Relaxed crystal structures

Gd2FeIr3 (R-3m), relaxed in PBE:
{"group": "R-3m", "cell": {"a": 5.486, "c": 12.313}, "sites": [["Gd", "6c", 0, 0, 0.3736], ["Fe", "3a", 0, 0, 0], ["Ir", "9d", 0.5, 0, 0.5]]}

GdFeIr (Imma), relaxed in PBE:
{"group": "Imma", "cell": {"a": 5.576, "b": 5.077, "c": 7.377}, "sites": [["Gd", "4e", 0, 0.25, 0.6273], ["Fe", "4a", 0, 0, 0], ["Ir", "4c", 0.25, 0.25, 0.25]]}
